Relaxed structures from a DFT study of N on O's site in amorphous In-Ga oxide (In:Ga = 1:1)

They can include metastable forms and reference structures, such as a clean host or a free molecule. Learned potentials proposed many of the starting structures, and made any amorphous part.

A periodic cell (Ga36In36NO107, charge -1), relaxed in HSE06:
180
Lattice="13.1439 0 0 0 13.1439 0 0 0 13.1439" pbc="T T T"
In 10.396 7.452 0.144
O 5.658 7.567 0.147
O 3.741 12.807 0.145
O 0.044 4.114 0.392
Ga 12.78 9.95 0.415
In 2.74 10.722 0.448
O 12.72 0.901 0.527
Ga 5.329 3.653 0.641
O 9.49 5.558 0.567
Ga 8.006 0.431 0.679
In 7.382 6.404 0.666
O 12.115 6.458 0.795
In 8.056 10.157 0.877
O 11.44 11.437 0.911
In 11.241 4.242 1.148
O 8.69 8.154 1.078
Ga 8.134 3.326 1.232
O 0.949 11.191 1.316
In 0.903 2.422 1.382
N 6.753 4.585 1.417
O 3.354 7.663 1.394
In 3.749 0.838 1.826
O 7.367 1.727 1.824
O 7.977 12.081 1.804
Ga 12.008 12.96 1.849
O 4.649 2.684 2.024
O 9.78 3.077 1.975
In 5.268 8.562 1.993
O 12.481 9.049 2.026
O 4.189 10.569 2.13
O 10.383 0.412 2.634
O 1.902 0.945 2.616
O 6.699 7.064 2.66
O 6.877 9.733 2.674
O 12.315 2.682 2.754
O 1.851 3.721 2.811
In 12.29 7.195 2.835
O 5.309 0.307 3.071
In 6.118 11.621 3.083
O 11.482 5.208 3.237
O 4.184 5.403 3.228
O 9.59 9.99 3.158
In 0.302 10.482 3.181
In 2.749 7.031 3.275
In 8.49 8.077 3.322
Ga 6.067 2.063 3.359
Ga 10.614 2.136 3.444
Ga 6.128 5.419 3.383
O 12.804 12.444 3.439
O 1.992 9.239 3.64
In 9.369 12.004 3.564
O 0.84 6.382 3.665
Ga 3.382 3.838 3.799
O 6.731 3.769 3.922
In 0.181 4.3 3.867
Ga 3.579 10.24 3.868
O 10.574 7.515 3.998
O 4.389 8.371 3.956
In 1.306 0.203 4.438
O 8.419 6.028 4.421
O 4.457 2.541 4.545
Ga 10.161 5.507 4.533
O 9.642 3.505 4.681
O 2.619 11.703 4.698
O 7.524 11.934 4.804
O 7.327 1.62 4.917
O 12.726 9.567 4.935
O 5.104 10.787 4.901
In 10.635 9.458 4.951
O 10.908 1.345 5.191
O 5.838 6.084 5.238
Ga 7.877 3.378 5.289
O 10.456 11.565 5.311
O 8.369 8.668 5.361
O 2.453 4.329 5.467
O 12.796 3.413 5.618
Ga 4.699 7.464 5.595
In 1.433 9.019 5.632
O 2.814 7.26 5.653
In 6.912 10.076 5.771
Ga 6.973 0.199 5.943
O 2.197 1.41 6.003
Ga 11.435 12.939 6.004
Ga 4.034 1.745 6.104
In 7.573 6.728 6.198
O 0.142 12.922 6.168
O 5.129 0.261 6.263
O 10.566 5.256 6.328
In 10.923 3.052 6.475
In 3.813 11.728 6.515
O 5.923 8.35 6.643
Ga 2.504 5.745 6.662
In 1.244 3.207 6.842
O 7.348 4.218 6.944
O 10.715 8.911 7.003
O 2.689 10.014 6.955
O 0.799 8.245 7.411
O 9.206 2.273 7.55
O 4.086 5.833 7.556
O 7.738 13.048 7.612
Ga 1.053 0.296 7.703
O 1.125 5.154 7.713
O 7.718 10.043 7.727
O 10.979 0.036 7.816
O 4.183 2.563 7.759
Ga 12.259 8.559 7.903
O 5.308 11.196 7.891
In 5.377 4.302 8.044
O 8.64 7.122 8.001
Ga 9.147 8.958 7.955
O 2.883 13.012 8.165
In 10.536 5.588 8.303
O 0.648 1.98 8.386
Ga 2.348 8.854 8.409
Ga 9.318 0.544 8.532
O 11.584 3.733 8.485
Ga 8.237 3.448 8.554
In 5.85 9.325 8.616
Ga 6.417 12.386 8.748
O 12.022 6.897 8.835
O 4.081 8.334 8.763
O 0.434 12.224 8.935
Ga 3.996 1.164 9.175
O 5.995 6.081 9.346
O 12.017 9.688 9.321
In 11.616 11.769 9.331
O 5.812 0.818 9.445
Ga 0.578 5.869 9.411
Ga 4.033 6.591 9.437
O 6.67 3.372 9.534
O 9.042 4.832 9.51
O 2.046 7.02 9.462
O 9.54 12.021 9.626
Ga 12.701 2.862 9.667
O 9.244 9.097 9.819
O 1.84 9.738 9.909
In 7.853 7.05 10.05
In 2.152 11.727 10.011
O 8.954 1.623 10.126
O 3.877 4.799 10.089
O 6.786 11.343 10.225
O 0.651 4.232 10.396
O 3.066 2.043 10.493
O 6.517 8.633 10.471
Ga 8.515 10.723 10.454
In 11.388 8.223 10.635
O 3.886 12.714 10.655
O 11.954 1.57 10.794
In 6.966 1.742 11.051
In 5.741 4.705 11.071
O 13.054 6.849 11.178
O 9.88 6.878 11.228
In 1.836 8.098 11.302
O 3.928 7.51 11.408
O 11.839 12.038 11.419
In 2.591 3.902 11.504
O 1.402 12.924 11.613
Ga 10.072 1.953 11.681
In 9.289 4.792 11.685
O 7.406 5.808 11.721
Ga 12.862 0.368 11.903
Ga 2.925 0.809 11.918
Ga 5.33 8.841 11.92
In 5.401 11.844 11.939
O 3.971 10.2 11.986
O 5.563 2.863 12.102
O 10.876 3.584 12.104
O 9.049 10.783 12.251
O 6.806 0.171 12.441
O 8.372 2.879 12.454
O 2.019 5.959 12.473
O 11.439 9.087 12.511
Ga 10.441 11.903 12.583
Ga 0.222 5.756 12.715
O 1.236 9.373 12.74
O 9.679 0.469 12.836
O 4.328 4.903 12.838
O 2.418 2.304 13.006
O 6.306 10.191 12.95
Ga 3.754 6.611 13.086
